Relaxed structures from a DFT study of randomly placed Nb atoms on Al sites in Al3Nb (I4/mmm); D022 structure, 12.0 per 100 lattice sites, or 16% of the Al sites

They can include metastable forms, forms that only their symmetry keeps from distorting, and reference structures, such as a clean host or a free molecule. Many lattices were held, and may come from another functional. Learned potentials proposed many of the starting structures, and made any amorphous part.

A periodic cell (121 Al and 71 Nb atoms), relaxed in PBEsol with the lattice free:
192
Lattice="-7.7859 7.8548 -8.5714 3.8688 11.731 8.5469 11.6362 3.905 -8.5532" pbc="T T T"
Al 1.962 11.752 -14.974
Al 3.915 13.677 -14.944
Nb 5.746 9.816 -12.803
Nb 1.86 9.892 -12.845
Al 3.844 11.763 -12.799
Nb 5.819 13.645 -12.776
Nb 1.935 13.734 -12.842
Al 3.914 15.635 -12.832
Nb 5.702 7.703 -10.672
Al 1.849 7.943 -10.725
Nb 7.69 9.57 -10.662
Al 3.801 9.811 -10.693
Al -0.061 9.887 -10.719
Al 1.898 11.784 -10.685
Al -0.016 13.736 -10.67
Al 7.751 13.654 -10.698
Al 1.926 15.653 -10.671
Al 5.825 15.682 -10.69
Al 3.88 17.595 -10.699
Al 5.792 11.656 -10.648
Al 3.853 13.682 -10.648
Nb -0.057 7.982 -8.609
Al 5.754 9.663 -8.603
Al 9.72 9.711 -8.552
Al 1.868 9.853 -8.566
Nb 7.718 11.545 -8.563
Nb 5.887 13.641 -8.585
Nb 3.887 15.611 -8.589
Al 5.779 17.713 -8.606
Al 9.799 5.841 -8.498
Nb 7.864 7.729 -8.462
Nb -3.879 7.879 -8.543
Nb 3.722 7.892 -8.538
Al -5.794 9.792 -8.537
Al -1.974 9.838 -8.522
Nb 3.789 11.715 -8.54
Nb -0.048 11.796 -8.531
Nb 9.577 13.62 -8.522
Al 1.91 13.731 -8.455
Nb -0.01 15.692 -8.543
Nb 7.746 15.77 -8.548
Nb 7.801 19.59 -8.546
Nb 5.794 5.805 -8.435
Al 3.737 5.883 -6.453
Nb -1.907 7.71 -6.462
Al 3.878 13.668 -6.453
Al 9.655 15.675 -6.47
Nb 3.914 17.666 -6.465
Al 5.768 19.706 -6.46
Al 5.77 3.946 -6.419
Al -3.903 5.817 -6.423
Nb -0.058 5.874 -6.434
Al 7.809 5.86 -6.4
Al -5.803 7.822 -6.375
Al 5.732 7.81 -6.423
Al 1.876 7.869 -6.398
Nb 9.768 7.892 -6.412
Al -3.867 9.742 -6.371
Al 7.69 9.699 -6.39
Al -0.077 9.787 -6.401
Al 3.819 9.762 -6.421
Al 11.759 9.773 -6.377
Al 5.77 11.626 -6.447
Nb 9.704 11.609 -6.369
Al -5.797 11.741 -6.351
Al 1.9 11.73 -6.401
Al -1.973 11.812 -6.429
Al 7.724 13.624 -6.441
Al -3.885 13.789 -6.38
Al 0.001 13.817 -6.409
Al 5.787 15.614 -6.444
Nb 7.643 17.672 -6.418
Al 9.698 19.573 -6.437
Al 7.747 21.544 -6.386
Nb 2.047 15.795 -6.336
Nb -0.155 11.756 -4.356
Nb 9.711 17.506 -4.372
Al 3.794 19.709 -4.393
Nb 5.779 2.053 -4.329
Al -0.009 3.866 -4.333
Al 3.824 3.928 -4.261
Al 7.753 3.957 -4.27
Nb 1.91 5.857 -4.258
Nb 5.76 5.864 -4.258
Al -0.039 7.764 -4.303
Al 7.74 7.799 -4.334
Nb -1.983 9.636 -4.284
Nb 5.757 9.727 -4.304
Nb 9.729 9.679 -4.267
Al 7.768 11.647 -4.293
Al 3.863 11.675 -4.274
Nb -3.788 11.768 -4.284
Al 11.649 11.756 -4.28
Nb 5.839 13.542 -4.333
Nb -5.798 13.732 -4.259
Nb 1.942 13.652 -4.301
Nb 9.643 13.731 -4.347
Nb -1.965 13.862 -4.324
Al 11.638 15.644 -4.315
Al 7.622 15.659 -4.346
Al 0.026 15.759 -4.296
Nb 1.85 17.823 -4.309
Nb 5.725 17.784 -4.322
Al 7.719 19.621 -4.308
Nb -1.951 5.751 -4.214
Al -3.878 7.712 -4.232
Al 3.826 7.814 -4.233
Nb 1.897 9.784 -4.235
Nb 3.954 15.612 -4.211
Al 11.576 19.497 -4.236
Nb 7.701 17.7 -2.261
Al 0.032 1.922 -2.155
Al 3.887 1.993 -2.159
Al 7.767 9.746 -2.154
Al 3.861 9.764 -2.167
Al 5.823 11.681 -2.2
Nb 1.846 11.787 -2.194
Nb 9.743 11.754 -2.19
Nb 13.535 11.796 -2.167
Al 3.928 13.626 -2.186
Al -0.098 13.739 -2.218
Al 7.702 13.684 -2.174
Al -3.878 13.791 -2.184
Nb 1.942 15.61 -2.201
Al -1.901 15.703 -2.173
Al 5.799 15.666 -2.21
Al 13.594 15.669 -2.162
Nb -3.911 17.592 -2.188
Al 0.019 17.683 -2.157
Al 3.805 17.714 -2.223
Al -1.933 19.594 -2.154
Al 1.904 19.686 -2.2
Al -1.86 3.83 -2.132
Al 1.911 3.868 -2.135
Al 5.827 3.932 -2.131
Al 0.012 5.825 -2.074
Nb 3.832 5.87 -2.125
Al -1.978 7.721 -2.093
Al 1.877 7.834 -2.123
Al 5.841 7.836 -2.144
Al -0.078 9.731 -2.138
Al -1.969 11.756 -2.147
Al 11.616 13.798 -2.142
Al 9.639 15.713 -2.113
Al 11.668 17.584 -2.117
Al 1.92 9.787 -0.066
Nb 3.87 11.72 -0.051
Nb 7.698 11.734 -0.07
Nb -0.037 11.754 -0.056
Al 1.909 13.682 -0.082
Al 5.771 13.676 -0.051
Al 13.641 13.698 -0.072
Nb 3.843 15.629 -0.062
Nb -0.01 15.655 -0.056
Nb 7.548 15.704 -0.053
Al 1.94 17.61 -0.052
Al 5.689 17.692 -0.121
Nb 3.897 3.936 0.005
Al 1.975 5.864 0.047
Al 5.827 5.897 -0.011
Nb 0.026 7.775 0.028
Nb 3.891 7.817 -0.029
Al 5.819 9.776 -0.032
Al 9.724 9.806 -0.004
Nb 11.606 11.853 -0.047
Al -1.954 13.744 0.017
Nb 9.632 13.84 0.022
Nb 11.749 15.662 0.014
Al -1.927 17.624 -0.048
Nb -3.857 19.566 -0.04
Nb 0.083 3.855 0.065
Al 1.959 7.846 2.124
Al 5.827 7.867 2.141
Al 0.007 9.782 2.095
Al 3.87 9.797 2.085
Al 7.741 9.831 2.112
Al 1.932 11.738 2.106
Al 5.782 11.746 2.088
Al 9.679 11.788 2.07
Al 0.018 13.698 2.099
Al 3.825 13.665 2.117
Al 7.67 13.732 2.098
Al 11.651 13.773 2.115
Al 1.903 15.614 2.131
Al 5.734 15.626 2.116
Nb 1.928 9.857 4.204
Al 7.725 11.806 4.231
Nb 1.939 13.65 4.247
Al 3.855 7.884 4.296
Nb 5.787 9.822 4.271
Al 3.866 11.741 4.279
Nb 5.803 13.671 4.252

A periodic cell (121 Al and 71 Nb atoms), relaxed in PBEsol with the lattice free:
192
Lattice="13.8247 -1.9289 -4.2583 -1.978 5.8173 -12.7996 5.9288 13.5422 4.2534" pbc="T T T"
Al 7.917 5.87 -14.971
Al 11.829 5.86 -14.957
Nb 9.884 3.899 -14.912
Al 13.743 7.76 -14.902
Nb 5.917 5.849 -12.871
Al 7.928 3.901 -12.802
Al 11.811 3.851 -12.808
Nb 1.902 5.798 -12.784
Nb 9.875 5.841 -12.811
Nb 13.685 5.782 -12.812
Al 3.885 7.728 -12.773
Al 7.882 7.78 -12.766
Al 11.843 7.772 -12.757
Nb 5.851 9.683 -12.785
Nb 9.934 9.66 -12.766
Nb 13.8 9.718 -12.775
Al 11.863 11.624 -12.753
Al 15.77 11.643 -12.805
Nb 13.872 13.532 -12.822
Al 15.797 15.503 -12.794
Al 11.896 1.985 -10.667
Nb 5.97 3.878 -10.71
Nb 7.906 5.748 -10.654
Al -0.087 5.792 -10.666
Al 11.866 5.808 -10.669
Nb 1.945 7.726 -10.66
Al 5.924 7.725 -10.683
Al 13.856 7.727 -10.7
Al 7.866 9.698 -10.655
Al 9.863 11.615 -10.658
Nb 5.891 11.712 -10.662
Al 13.886 11.655 -10.671
Al 3.825 13.547 -10.686
Al 11.898 13.542 -10.661
Al 15.812 13.553 -10.698
Al 9.866 15.5 -10.656
Al 13.857 15.494 -10.701
Al 11.886 17.454 -10.72
Al 9.928 3.862 -10.604
Al 3.962 5.788 -10.648
Al 9.853 7.743 -10.627
Al 3.954 9.678 -10.646
Nb 11.879 9.685 -10.633
Al 1.914 11.619 -10.627
Al 7.959 13.527 -10.648
Nb 5.9 15.36 -10.632
Al 5.93 1.99 -8.552
Nb 3.934 3.85 -8.554
Al 5.948 5.745 -8.582
Nb 12.047 7.772 -8.571
Nb 1.967 9.541 -8.564
Al 5.881 9.702 -8.576
Al 13.931 9.7 -8.579
Nb 3.9 15.506 -8.58
Nb 7.864 15.533 -8.555
Nb 11.895 15.507 -8.572
Nb 15.84 15.46 -8.577
Al 5.874 17.408 -8.587
Al 9.887 1.9 -8.479
Nb -0.04 3.852 -8.543
Nb 7.969 3.879 -8.493
Nb 11.891 3.903 -8.518
Al 13.881 5.813 -8.506
Nb 1.959 5.9 -8.534
Al 9.905 5.907 -8.506
Nb 4.066 7.705 -8.501
Nb 7.806 7.715 -8.525
Nb 9.917 9.705 -8.52
Nb 3.871 11.649 -8.536
Nb 7.838 11.589 -8.522
Nb 12.037 11.624 -8.547
Nb 15.834 11.648 -8.478
Nb 9.904 13.473 -8.491
Al 5.894 13.566 -8.531
Al 13.898 13.579 -8.509
Al 9.886 17.46 -8.542
Al 1.992 3.856 -6.48
Nb 11.829 5.91 -6.458
Al 7.87 13.57 -6.461
Al 9.866 15.507 -6.481
Al 9.922 0.045 -6.41
Al 13.797 0.014 -6.426
Nb 4.044 1.882 -6.44
Nb 7.842 1.958 -6.424
Al 11.879 1.971 -6.434
Al 5.925 3.926 -6.381
Al 9.897 3.903 -6.398
Al 13.827 3.922 -6.407
Al -0.007 5.793 -6.427
Al 3.971 5.776 -6.402
Al 1.986 7.739 -6.386
Al 5.893 7.72 -6.356
Nb 9.856 7.771 -6.38
Al 13.91 7.768 -6.39
Al 3.938 9.659 -6.424
Al 7.867 9.682 -6.391
Al 11.941 9.662 -6.405
Al 15.82 9.682 -6.357
Al 1.988 11.604 -6.429
Nb 5.871 11.631 -6.45
Al 9.901 11.587 -6.41
Al 3.92 13.599 -6.43
Al 11.892 13.583 -6.443
Al 5.91 15.502 -6.409
Al 13.856 15.511 -6.436
Al 3.972 17.388 -6.423
Al 7.859 17.415 -6.385
Al 7.873 5.803 -6.319
Al 13.844 11.596 -6.347
Nb 15.835 13.588 -6.345
Al 11.88 0.037 -4.265
Nb 1.932 1.916 -4.312
Nb 5.934 1.958 -4.267
Nb 9.902 1.953 -4.31
Nb 13.833 1.968 -4.316
Al 3.905 3.828 -4.299
Al 0.04 3.913 -4.27
Al 7.905 3.873 -4.28
Al 11.864 3.917 -4.345
Al 15.771 3.89 -4.303
Nb 1.994 5.814 -4.273
Nb 13.833 5.849 -4.254
Al 3.943 7.74 -4.256
Al 11.848 7.737 -4.324
Al 15.804 7.762 -4.253
Nb 2.015 9.671 -4.277
Nb 5.813 9.733 -4.294
Nb 9.969 9.723 -4.251
Al 3.934 11.63 -4.31
Al 7.875 11.57 -4.333
Al 11.864 11.607 -4.259
Nb 5.927 13.52 -4.329
Nb 9.862 13.521 -4.324
Nb 13.751 13.538 -4.263
Nb 17.889 13.585 -4.33
Al 7.904 15.462 -4.251
Al 7.897 0.008 -4.225
Nb 5.855 5.778 -4.223
Nb 9.889 5.759 -4.167
Nb 7.876 7.764 -4.213
Nb 13.817 9.671 -4.211
Nb 15.82 11.663 -4.247
Al 3.96 15.479 -4.247
Al 11.865 1.977 -2.165
Nb 1.985 3.851 -2.159
Al 17.748 7.74 -2.158
Al 5.85 7.759 -2.165
Al 7.865 9.709 -2.159
Al 17.82 11.629 -2.182
Al 5.942 15.482 -2.208
Nb 5.905 0.01 -2.119
Al 3.931 1.919 -2.122
Al 7.918 1.958 -2.115
Al 9.893 3.84 -2.122
Al 5.896 3.872 -2.118
Al 13.827 3.884 -2.148
Al 3.946 5.811 -2.119
Al 7.862 5.793 -2.126
Al 11.886 5.806 -2.081
Al 15.777 5.818 -2.14
Al 1.998 7.746 -2.131
Al 13.825 7.729 -2.103
Al 9.893 7.776 -2.119
Al 3.928 9.697 -2.133
Al 11.846 9.676 -2.077
Al 15.835 9.679 -2.14
Al 5.905 11.603 -2.144
Al 9.873 11.611 -2.121
Al 13.857 11.631 -2.098
Al 3.989 13.525 -2.13
Al 7.902 13.51 -2.149
Al 11.87 13.468 -2.139
Nb 9.837 5.789 -0.05
Al 1.952 1.953 0.014
Nb 3.887 3.893 0.025
Nb 3.907 7.739 -0.016
Nb 11.886 7.738 0.016
Nb 7.781 7.767 -0.039
Nb 13.871 9.711 -0.003
Nb 3.977 11.589 -0.01
Nb 7.877 11.57 0.002
Nb 11.781 11.596 0.038
Nb 19.703 11.615 -0.007
Nb 15.929 11.669 -0.008
Al 5.938 13.51 -0.028
Al 9.868 13.552 0.016
Al 5.879 5.803 0.059
Al 9.835 9.622 0.094
Al 5.886 9.667 0.059
Al 5.905 11.588 2.11
Al 9.828 11.604 2.137
Al 7.863 13.551 2.132

A periodic cell (121 Al and 71 Nb atoms), relaxed in PBEsol with the lattice free:
192
Lattice="-1.936 -13.7671 -4.2197 13.6647 -1.9724 -4.2521 5.8379 -5.9178 12.6997" pbc="T T T"
Nb 9.636 -11.808 -6.382
Al 11.67 -9.825 -6.36
Al 11.633 -13.738 -6.326
Al 9.843 -15.845 -6.234
Nb 7.93 -13.823 -6.232
Nb 3.935 -11.914 -4.291
Al 11.657 -11.716 -4.281
Al 7.826 -7.797 -4.257
Nb 11.693 -7.841 -4.283
Nb 9.715 -5.8 -4.269
Nb 5.977 -13.82 -4.239
Nb 1.798 -13.744 -4.178
Nb 13.512 -13.649 -4.219
Al 7.858 -11.807 -4.229
Nb 5.925 -9.791 -4.243
Nb 9.709 -9.829 -4.233
Al 11.749 -3.985 -4.21
Nb 13.631 -2.017 -4.234
Al 7.934 -15.805 -4.148
Nb 11.792 -15.801 -4.127
Nb 9.869 -13.745 -4.143
Al 5.893 -11.854 -2.168
Al 3.969 -9.923 -2.176
Nb 2.075 -7.884 -2.202
Al 13.707 -7.89 -2.208
Nb 5.83 -7.844 -2.21
Al 3.916 -5.805 -2.166
Al 11.741 -17.784 -2.073
Al 9.815 -15.772 -2.116
Al 5.903 -15.721 -2.148
Al 13.658 -15.745 -2.086
Al 3.862 -13.782 -2.113
Nb 7.91 -13.756 -2.121
Al 11.695 -13.7 -2.051
Al 1.945 -11.825 -2.083
Al 13.64 -11.797 -2.117
Al 7.782 -9.886 -2.128
Al -0.026 -9.804 -2.106
Al 11.71 -9.82 -2.131
Nb 9.67 -7.872 -2.135
Al 11.719 -5.951 -2.146
Al 7.777 -5.835 -2.146
Al 13.651 -4.052 -2.08
Al 9.765 -3.994 -2.064
Al 5.843 -3.892 -2.118
Al 7.864 -1.985 -2.103
Nb -0.095 -13.757 -2.024
Al 9.813 -11.749 -2.048
Al 5.851 -9.882 -0.1
Al 13.709 -9.852 -0.097
Al 5.855 -5.844 -0.085
Al 9.802 -17.719 -0.04
Al 13.715 -17.712 0.01
Nb 3.903 -15.723 -0.02
Nb 7.785 -15.731 -0.012
Nb 11.771 -15.724 -0.012
Al 5.906 -13.8 -0.032
Nb 4.034 -11.901 -0.027
Nb 7.823 -11.828 0.006
Nb 2.027 -9.93 -0.025
Al 9.734 -9.825 -0.014
Nb 0.021 -7.9 -0.021
Nb 7.722 -7.881 -0.006
Nb 11.698 -7.909 0.004
Nb 4.01 -7.826 -0.05
Al 9.736 -5.977 0.04
Al 13.647 -5.997 0.046
Al 1.966 -5.917 -0.045
Nb 15.605 -4.097 -0.004
Nb 0.038 -3.885 -0.02
Nb 3.866 -3.915 -0.031
Nb 7.822 -3.943 -0.007
Nb 5.817 -1.901 -0.006
Al 9.769 -13.803 0.059
Al 13.663 -13.754 0.06
Nb 1.82 -13.688 0.055
Nb 11.707 -11.774 0.061
Nb 11.706 -4.128 0.081
Al 1.922 -1.96 0.065
Al 15.632 -9.82 2.046
Al 13.758 -19.716 2.142
Al 7.716 -17.703 2.139
Al 11.835 -17.706 2.137
Al 15.629 -17.708 2.111
Nb 9.773 -15.895 2.077
Al 1.964 -15.764 2.101
Al 5.839 -15.737 2.143
Al 13.705 -15.735 2.096
Al 3.922 -13.79 2.085
Al 7.824 -13.842 2.141
Al 11.674 -13.803 2.148
Nb 15.665 -13.787 2.118
Al 5.887 -11.893 2.108
Al 1.951 -11.785 2.087
Al 9.733 -11.829 2.148
Al 13.689 -11.786 2.112
Al 3.965 -9.921 2.111
Al 7.788 -9.911 2.128
Nb 2.049 -7.911 2.059
Al 5.822 -7.872 2.113
Al 13.691 -7.921 2.101
Al 7.756 -5.853 2.115
Al 15.638 -5.95 2.097
Al 3.935 -5.849 2.096
Al 1.957 -3.971 2.07
Al 9.747 -3.964 2.108
Al 5.837 -3.899 2.05
Al 3.85 -1.949 2.122
Al 11.694 -9.808 2.161
Al 9.691 -7.902 2.186
Nb 11.696 -5.978 2.248
Nb 11.86 -19.709 4.244
Nb 17.514 -17.734 4.244
Nb 13.698 -17.561 4.21
Al 11.688 -15.714 4.204
Al 15.663 -15.714 4.235
Nb 1.954 -13.767 4.191
Nb 13.761 -13.78 4.169
Nb 17.556 -13.719 4.229
Nb 11.731 -11.821 4.221
Al 15.633 -11.768 4.157
Nb 5.87 -9.997 4.2
Nb 1.958 -9.923 4.248
Nb 9.684 -9.873 4.225
Nb 13.738 -9.78 4.215
Nb 3.991 -7.876 4.242
Nb 7.636 -7.867 4.226
Al 15.681 -7.908 4.215
Nb 1.956 -5.878 4.185
Nb 9.623 -5.865 4.23
Nb 17.559 -5.933 4.224
Nb 5.842 -5.735 4.21
Al 3.903 -3.916 4.186
Al 7.763 -3.852 4.207
Al 15.557 -19.704 4.332
Nb 5.796 -17.732 4.253
Nb 9.747 -17.744 4.272
Al 3.884 -15.763 4.251
Al 7.789 -15.784 4.254
Nb 5.839 -13.835 4.277
Nb 9.689 -13.847 4.275
Al 3.906 -11.871 4.25
Al 7.789 -11.907 4.289
Al 11.675 -7.869 4.28
Nb 13.795 -5.965 4.252
Al 9.785 -19.713 6.327
Al 13.676 -15.634 6.337
Al 11.716 -13.773 6.3
Al 15.605 -13.719 6.337
Al 9.734 -11.827 6.318
Al 13.703 -11.771 6.282
Al 17.565 -11.755 6.333
Al 3.926 -9.854 6.31
Al 7.786 -9.855 6.311
Al 11.683 -9.806 6.286
Al 15.636 -9.825 6.332
Al 5.826 -7.867 6.318
Al 13.673 -7.892 6.346
Al 9.725 -7.848 6.273
Al 3.923 -5.865 6.317
Al 7.739 -5.857 6.327
Nb 11.726 -5.796 6.25
Al 5.832 -3.903 6.348
Al 7.701 -17.757 6.387
Al 3.866 -17.722 6.377
Al 11.816 -17.719 6.357
Al 5.792 -15.8 6.377
Al 9.751 -15.778 6.422
Al 3.915 -13.819 6.38
Al 5.823 -11.825 6.356
Al 17.594 -7.914 6.353
Nb 7.762 -13.828 6.492
Al 9.761 -13.773 8.428
Nb 7.763 -11.691 8.434
Nb 11.74 -11.726 8.392
Al 9.741 -9.794 8.418
Nb 3.93 -7.865 8.419
Nb 7.759 -7.862 8.412
Nb 11.645 -7.856 8.426
Al 9.714 -5.91 8.36
Al 5.725 -17.749 8.548
Nb 7.728 -15.865 8.489
Al 5.838 -13.771 8.546
Al 5.829 -9.799 8.455
Al 13.65 -9.779 8.459
Nb 15.72 -7.998 8.507
Al 5.831 -5.904 8.474
Al 5.869 -11.813 10.596
Al 7.788 -9.81 10.574
Al 5.861 -7.876 10.568
Al 9.664 -7.831 10.582
Al 7.73 -5.915 10.568
